Relaxed structures from a DFT study of the reaction H2O(g) → OH* + H* (dissociative adsorption) at the two atoms of the upper terrace's last dimer (bare Si and bare Si) on clean Si(001)-2×1 with rebonded SB steps

They can include metastable forms and reference structures, such as a clean host or a free molecule. Learned potentials proposed many of the starting structures, and made any amorphous part.

A slab (H66OSi204), relaxed in r2SCAN+rVV10 with the first 128 atoms held:
271
Lattice="15.3748 0 0 0 30.7495 0 0 0 22.5" pbc="T T F"
H 1.922 0.789 6
H 5.766 0.789 6
H 9.609 0.789 6
H 13.453 0.789 6
H 1.922 3.055 6
H 5.766 3.055 6
H 9.609 3.055 6
H 13.453 3.055 6
H 1.922 4.633 6
H 5.766 4.633 6
H 9.609 4.633 6
H 13.453 4.633 6
H 1.922 6.899 6
H 5.766 6.899 6
H 9.609 6.899 6
H 13.453 6.899 6
H 1.922 8.476 6
H 5.766 8.476 6
H 9.609 8.476 6
H 13.453 8.476 6
H 1.922 10.742 6
H 5.766 10.742 6
H 9.609 10.742 6
H 13.453 10.742 6
H 1.922 12.32 6
H 5.766 12.32 6
H 9.609 12.32 6
H 13.453 12.32 6
H 1.922 14.586 6
H 5.766 14.586 6
H 9.609 14.586 6
H 13.453 14.586 6
H 1.922 16.164 6
H 5.766 16.164 6
H 9.609 16.164 6
H 13.453 16.164 6
H 1.922 18.43 6
H 5.766 18.43 6
H 9.609 18.43 6
H 13.453 18.43 6
H 1.922 20.007 6
H 5.766 20.007 6
H 9.609 20.007 6
H 13.453 20.007 6
H 1.922 22.273 6
H 5.766 22.273 6
H 9.609 22.273 6
H 13.453 22.273 6
H 1.922 23.851 6
H 5.766 23.851 6
H 9.609 23.851 6
H 13.453 23.851 6
H 1.922 26.117 6
H 5.766 26.117 6
H 9.609 26.117 6
H 13.453 26.117 6
H 1.922 27.695 6
H 5.766 27.695 6
H 9.609 27.695 6
H 13.453 27.695 6
H 1.922 29.961 6
H 5.766 29.961 6
H 9.609 29.961 6
H 13.453 29.961 6
Si 1.922 1.922 6.968
Si 5.766 1.922 6.968
Si 9.609 1.922 6.968
Si 13.453 1.922 6.968
Si 1.922 5.766 6.968
Si 5.766 5.766 6.968
Si 9.609 5.766 6.968
Si 13.453 5.766 6.968
Si 1.922 9.609 6.968
Si 5.766 9.609 6.968
Si 9.609 9.609 6.968
Si 13.453 9.609 6.968
Si 1.922 13.453 6.968
Si 5.766 13.453 6.968
Si 9.609 13.453 6.968
Si 13.453 13.453 6.968
Si 1.922 17.297 6.968
Si 5.766 17.297 6.968
Si 9.609 17.297 6.968
Si 13.453 17.297 6.968
Si 1.922 21.14 6.968
Si 5.766 21.14 6.968
Si 9.609 21.14 6.968
Si 13.453 21.14 6.968
Si 1.922 24.984 6.968
Si 5.766 24.984 6.968
Si 9.609 24.984 6.968
Si 13.453 24.984 6.968
Si 1.922 28.828 6.968
Si 5.766 28.828 6.968
Si 9.609 28.828 6.968
Si 13.453 28.828 6.968
Si 0 1.922 8.327
Si 3.844 1.922 8.327
Si 7.687 1.922 8.327
Si 11.531 1.922 8.327
Si 0 5.766 8.327
Si 3.844 5.766 8.327
Si 7.687 5.766 8.327
Si 11.531 5.766 8.327
Si 0 9.609 8.327
Si 3.844 9.609 8.327
Si 7.687 9.609 8.327
Si 11.531 9.609 8.327
Si 0 13.453 8.327
Si 3.844 13.453 8.327
Si 7.687 13.453 8.327
Si 11.531 13.453 8.327
Si 0 17.297 8.327
Si 3.844 17.297 8.327
Si 7.687 17.297 8.327
Si 11.531 17.297 8.327
Si 0 21.14 8.327
Si 3.844 21.14 8.327
Si 7.687 21.14 8.327
Si 11.531 21.14 8.327
Si 0 24.984 8.327
Si 3.844 24.984 8.327
Si 7.687 24.984 8.327
Si 11.531 24.984 8.327
Si 0 28.828 8.327
Si 3.844 28.828 8.327
Si 7.687 28.828 8.327
Si 11.531 28.828 8.327
Si -0.002 3.834 9.617
Si 7.686 3.834 9.615
Si 3.842 3.854 9.615
Si 11.528 3.854 9.615
Si 0.014 11.526 9.634
Si 3.896 11.512 9.627
Si 7.684 11.531 9.605
Si 11.598 11.522 9.597
Si 0.012 26.907 9.618
Si 3.89 26.923 9.619
Si 7.699 26.908 9.617
Si 11.577 26.923 9.618
Si 3.853 15.374 9.675
Si 7.653 15.373 9.67
Si 11.543 15.376 9.673
Si 15.34 15.372 9.674
Si 3.873 19.218 9.716
Si 7.655 19.218 9.709
Si 11.56 19.218 9.717
Si 15.341 19.218 9.712
Si 3.853 23.06 9.673
Si 7.654 23.063 9.671
Si 11.54 23.06 9.675
Si 15.34 23.062 9.673
Si 3.842 7.713 9.789
Si 7.677 7.703 9.792
Si 11.528 7.707 9.777
Si 15.368 7.71 9.804
Si 3.84 30.737 9.793
Si 7.685 30.724 9.783
Si 11.527 30.736 9.793
Si 15.372 30.724 9.784
Si 9.653 11.506 10.806
Si 1.921 3.845 10.939
Si 5.764 3.844 10.939
Si 9.607 3.846 10.94
Si 13.449 3.844 10.939
Si 1.961 11.49 10.903
Si 1.953 26.945 10.886
Si 9.641 26.945 10.886
Si 5.802 11.542 10.982
Si 13.482 11.552 10.989
Si 1.906 15.351 10.966
Si 9.596 15.36 10.959
Si 1.916 19.216 11.011
Si 9.602 19.217 11.012
Si 1.907 23.079 10.965
Si 9.593 23.079 10.965
Si 5.803 26.868 10.97
Si 13.489 26.864 10.971
Si 5.75 15.396 11.078
Si 13.435 15.402 11.084
Si 5.748 23.026 11.078
Si 13.435 23.024 11.082
Si 1.922 7.742 11.235
Si 9.608 7.734 11.207
Si 5.758 7.761 11.244
Si 13.432 7.756 11.241
Si 5.769 19.214 11.183
Si 13.453 19.214 11.188
Si 1.91 30.702 11.228
Si 5.768 30.688 11.226
Si 9.598 30.703 11.228
Si 13.454 30.687 11.227
Si 1.929 13.388 12.222
Si 9.607 13.372 12.163
Si 1.928 25.049 12.203
Si 9.611 25.05 12.202
Si 1.903 17.263 12.311
Si 9.585 17.265 12.315
Si 1.903 21.168 12.314
Si 9.587 21.168 12.314
Si 9.697 9.838 12.406
Si 5.747 13.434 12.353
Si 13.414 13.441 12.366
Si 5.734 24.985 12.356
Si 13.419 24.983 12.36
Si 1.814 2.01 12.456
Si 5.867 2.003 12.455
Si 9.497 2.011 12.458
Si 13.549 2.003 12.454
Si 2.028 5.68 12.457
Si 5.655 5.687 12.453
Si 9.712 5.685 12.455
Si 13.337 5.685 12.457
Si 1.999 28.644 12.538
Si 9.684 28.644 12.537
Si 2.007 9.795 12.564
Si 5.672 9.822 12.591
Si 13.302 9.809 12.6
Si 5.777 17.246 12.552
Si 13.458 17.249 12.563
Si 5.776 21.179 12.553
Si 13.46 21.177 12.563
Si 5.661 28.627 12.553
Si 13.348 28.624 12.552
Si 3.842 2.902 13.193
Si 11.525 2.902 13.194
Si 7.682 4.786 13.183
Si 15.369 4.795 13.187
Si 7.68 27.732 13.349
Si 15.369 27.732 13.347
Si 15.356 10.688 13.375
Si 7.737 10.642 13.483
Si 3.818 12.914 13.622
Si 11.465 12.912 13.596
Si 0.029 13.143 13.58
Si 7.744 13.139 13.556
Si 0.038 25.276 13.571
Si 7.723 25.276 13.572
Si 3.803 25.505 13.613
Si 11.485 25.501 13.615
Si 0.107 17.099 13.835
Si 3.748 17.112 13.792
Si 7.788 17.09 13.838
Si 11.424 17.112 13.802
Si 0.108 21.328 13.838
Si 3.748 21.308 13.796
Si 7.789 21.336 13.835
Si 11.426 21.308 13.804
Si 7.681 2.559 13.907
Si 15.368 2.567 13.892
Si 3.844 5.131 13.906
Si 11.525 5.132 13.908
Si 3.819 10.43 14.035
Si 11.41 10.433 14.002
Si 3.814 27.996 13.986
Si 11.499 27.992 13.981
Si 2.887 14.927 14.399
Si 10.534 14.929 14.402
Si 2.882 23.489 14.406
Si 10.548 23.489 14.404
Si 2.92 19.209 14.539
Si 10.583 19.21 14.537
Si 0.699 19.212 14.811
Si 8.36 19.213 14.8
Si 0.658 15.015 15.015
Si 8.321 15.006 15.034
Si 0.659 23.411 15.015
Si 8.327 23.415 15.032
O 8.262 10.019 15.23
H 9.263 9.99 15.239
H 7.969 10.553 15.984

A slab (H66OSi204), relaxed in r2SCAN+rVV10 with the first 128 atoms held:
271
Lattice="15.3748 0 0 0 30.7495 0 0 0 22.5" pbc="T T F"
H 1.922 0.789 6
H 5.766 0.789 6
H 9.609 0.789 6
H 13.453 0.789 6
H 1.922 3.055 6
H 5.766 3.055 6
H 9.609 3.055 6
H 13.453 3.055 6
H 1.922 4.633 6
H 5.766 4.633 6
H 9.609 4.633 6
H 13.453 4.633 6
H 1.922 6.899 6
H 5.766 6.899 6
H 9.609 6.899 6
H 13.453 6.899 6
H 1.922 8.476 6
H 5.766 8.476 6
H 9.609 8.476 6
H 13.453 8.476 6
H 1.922 10.742 6
H 5.766 10.742 6
H 9.609 10.742 6
H 13.453 10.742 6
H 1.922 12.32 6
H 5.766 12.32 6
H 9.609 12.32 6
H 13.453 12.32 6
H 1.922 14.586 6
H 5.766 14.586 6
H 9.609 14.586 6
H 13.453 14.586 6
H 1.922 16.164 6
H 5.766 16.164 6
H 9.609 16.164 6
H 13.453 16.164 6
H 1.922 18.43 6
H 5.766 18.43 6
H 9.609 18.43 6
H 13.453 18.43 6
H 1.922 20.007 6
H 5.766 20.007 6
H 9.609 20.007 6
H 13.453 20.007 6
H 1.922 22.273 6
H 5.766 22.273 6
H 9.609 22.273 6
H 13.453 22.273 6
H 1.922 23.851 6
H 5.766 23.851 6
H 9.609 23.851 6
H 13.453 23.851 6
H 1.922 26.117 6
H 5.766 26.117 6
H 9.609 26.117 6
H 13.453 26.117 6
H 1.922 27.695 6
H 5.766 27.695 6
H 9.609 27.695 6
H 13.453 27.695 6
H 1.922 29.961 6
H 5.766 29.961 6
H 9.609 29.961 6
H 13.453 29.961 6
Si 1.922 1.922 6.968
Si 5.766 1.922 6.968
Si 9.609 1.922 6.968
Si 13.453 1.922 6.968
Si 1.922 5.766 6.968
Si 5.766 5.766 6.968
Si 9.609 5.766 6.968
Si 13.453 5.766 6.968
Si 1.922 9.609 6.968
Si 5.766 9.609 6.968
Si 9.609 9.609 6.968
Si 13.453 9.609 6.968
Si 1.922 13.453 6.968
Si 5.766 13.453 6.968
Si 9.609 13.453 6.968
Si 13.453 13.453 6.968
Si 1.922 17.297 6.968
Si 5.766 17.297 6.968
Si 9.609 17.297 6.968
Si 13.453 17.297 6.968
Si 1.922 21.14 6.968
Si 5.766 21.14 6.968
Si 9.609 21.14 6.968
Si 13.453 21.14 6.968
Si 1.922 24.984 6.968
Si 5.766 24.984 6.968
Si 9.609 24.984 6.968
Si 13.453 24.984 6.968
Si 1.922 28.828 6.968
Si 5.766 28.828 6.968
Si 9.609 28.828 6.968
Si 13.453 28.828 6.968
Si 0 1.922 8.327
Si 3.844 1.922 8.327
Si 7.687 1.922 8.327
Si 11.531 1.922 8.327
Si 0 5.766 8.327
Si 3.844 5.766 8.327
Si 7.687 5.766 8.327
Si 11.531 5.766 8.327
Si 0 9.609 8.327
Si 3.844 9.609 8.327
Si 7.687 9.609 8.327
Si 11.531 9.609 8.327
Si 0 13.453 8.327
Si 3.844 13.453 8.327
Si 7.687 13.453 8.327
Si 11.531 13.453 8.327
Si 0 17.297 8.327
Si 3.844 17.297 8.327
Si 7.687 17.297 8.327
Si 11.531 17.297 8.327
Si 0 21.14 8.327
Si 3.844 21.14 8.327
Si 7.687 21.14 8.327
Si 11.531 21.14 8.327
Si 0 24.984 8.327
Si 3.844 24.984 8.327
Si 7.687 24.984 8.327
Si 11.531 24.984 8.327
Si 0 28.828 8.327
Si 3.844 28.828 8.327
Si 7.687 28.828 8.327
Si 11.531 28.828 8.327
Si -0.001 3.834 9.615
Si 7.687 3.834 9.616
Si 3.842 3.854 9.615
Si 11.53 3.854 9.614
Si 0.008 11.527 9.633
Si 3.87 11.521 9.6
Si 7.704 11.531 9.608
Si 11.568 11.512 9.625
Si 0.012 26.908 9.618
Si 3.89 26.923 9.619
Si 7.7 26.907 9.618
Si 11.577 26.923 9.619
Si 3.854 15.376 9.672
Si 7.654 15.374 9.67
Si 11.54 15.375 9.675
Si 15.34 15.372 9.673
Si 3.874 19.218 9.717
Si 7.655 19.218 9.711
Si 11.56 19.218 9.716
Si 15.341 19.218 9.71
Si 3.853 23.06 9.674
Si 7.653 23.063 9.673
Si 11.539 23.06 9.674
Si 15.34 23.063 9.671
Si 0.002 7.709 9.803
Si 3.841 7.708 9.779
Si 7.693 7.705 9.794
Si 11.528 7.712 9.788
Si 3.84 30.736 9.792
Si 7.685 30.724 9.783
Si 11.527 30.736 9.792
Si 15.372 30.724 9.783
Si 1.921 3.844 10.938
Si 5.764 3.847 10.939
Si 9.609 3.844 10.939
Si 13.451 3.844 10.938
Si 1.957 11.478 10.903
Si 9.634 11.46 10.893
Si 5.781 11.589 10.905
Si 1.954 26.946 10.887
Si 9.641 26.945 10.887
Si 13.48 11.561 10.983
Si 9.593 15.346 10.964
Si 1.907 15.351 10.963
Si 1.915 19.216 11.01
Si 9.603 19.212 11.013
Si 1.906 23.079 10.965
Si 9.594 23.078 10.966
Si 5.802 26.866 10.971
Si 13.49 26.868 10.971
Si 5.749 15.412 11.075
Si 13.436 15.401 11.082
Si 5.748 23.026 11.081
Si 13.435 23.026 11.078
Si 1.934 7.741 11.24
Si 9.612 7.746 11.243
Si 5.761 7.755 11.211
Si 13.446 7.755 11.235
Si 5.768 19.218 11.186
Si 13.454 19.213 11.185
Si 1.911 30.701 11.228
Si 5.768 30.687 11.226
Si 9.598 30.701 11.228
Si 13.455 30.687 11.225
Si 1.925 13.383 12.211
Si 9.608 13.367 12.19
Si 1.924 25.049 12.203
Si 9.615 25.049 12.204
Si 5.745 13.443 12.332
Si 1.899 17.262 12.309
Si 9.585 17.258 12.315
Si 1.9 21.167 12.314
Si 9.589 21.165 12.314
Si 5.668 9.859 12.448
Si 13.413 13.444 12.367
Si 5.732 24.985 12.36
Si 13.419 24.985 12.355
Si 1.813 2.01 12.456
Si 5.864 2.003 12.452
Si 9.502 2.008 12.456
Si 13.553 2.002 12.451
Si 2.031 5.677 12.458
Si 5.66 5.694 12.451
Si 9.719 5.68 12.456
Si 13.345 5.685 12.455
Si 1.998 28.644 12.538
Si 9.688 28.644 12.539
Si 2.05 9.79 12.579
Si 9.703 9.804 12.566
Si 13.344 9.81 12.578
Si 13.458 17.246 12.559
Si 5.776 17.254 12.558
Si 5.773 21.181 12.561
Si 13.461 21.179 12.555
Si 5.661 28.625 12.553
Si 13.348 28.628 12.554
Si 3.841 2.901 13.192
Si 11.529 2.9 13.192
Si 7.687 4.792 13.183
Si 15.373 4.786 13.187
Si 7.681 27.732 13.347
Si 15.367 27.733 13.348
Si 0.01 10.687 13.365
Si 7.662 10.648 13.472
Si 3.822 12.917 13.602
Si 11.477 12.91 13.615
Si 0.031 13.146 13.578
Si 7.728 13.142 13.56
Si 0.034 25.278 13.57
Si 7.725 25.277 13.571
Si 3.798 25.504 13.615
Si 11.489 25.505 13.614
Si 0.104 17.096 13.834
Si 3.741 17.12 13.792
Si 7.79 17.086 13.841
Si 11.426 17.105 13.799
Si 0.101 21.331 13.834
Si 3.74 21.311 13.802
Si 7.794 21.329 13.838
Si 11.432 21.306 13.797
Si 7.681 2.564 13.893
Si 15.368 2.556 13.9
Si 3.848 5.131 13.903
Si 11.533 5.128 13.906
Si 3.897 10.434 14.008
Si 11.503 10.426 14.05
Si 3.813 27.995 13.986
Si 11.501 27.998 13.99
Si 2.885 14.929 14.395
Si 10.54 14.923 14.406
Si 2.865 23.492 14.405
Si 10.57 23.489 14.408
Si 2.894 19.214 14.533
Si 10.606 19.206 14.541
Si 0.673 19.213 14.814
Si 8.383 19.208 14.796
Si 0.661 15.013 15.017
Si 8.319 15.005 15.045
Si 0.643 23.413 15.021
Si 8.346 23.412 15.016
H 6.252 9.989 15.333
O 7.237 10.007 15.258
H 7.591 10.522 15.997
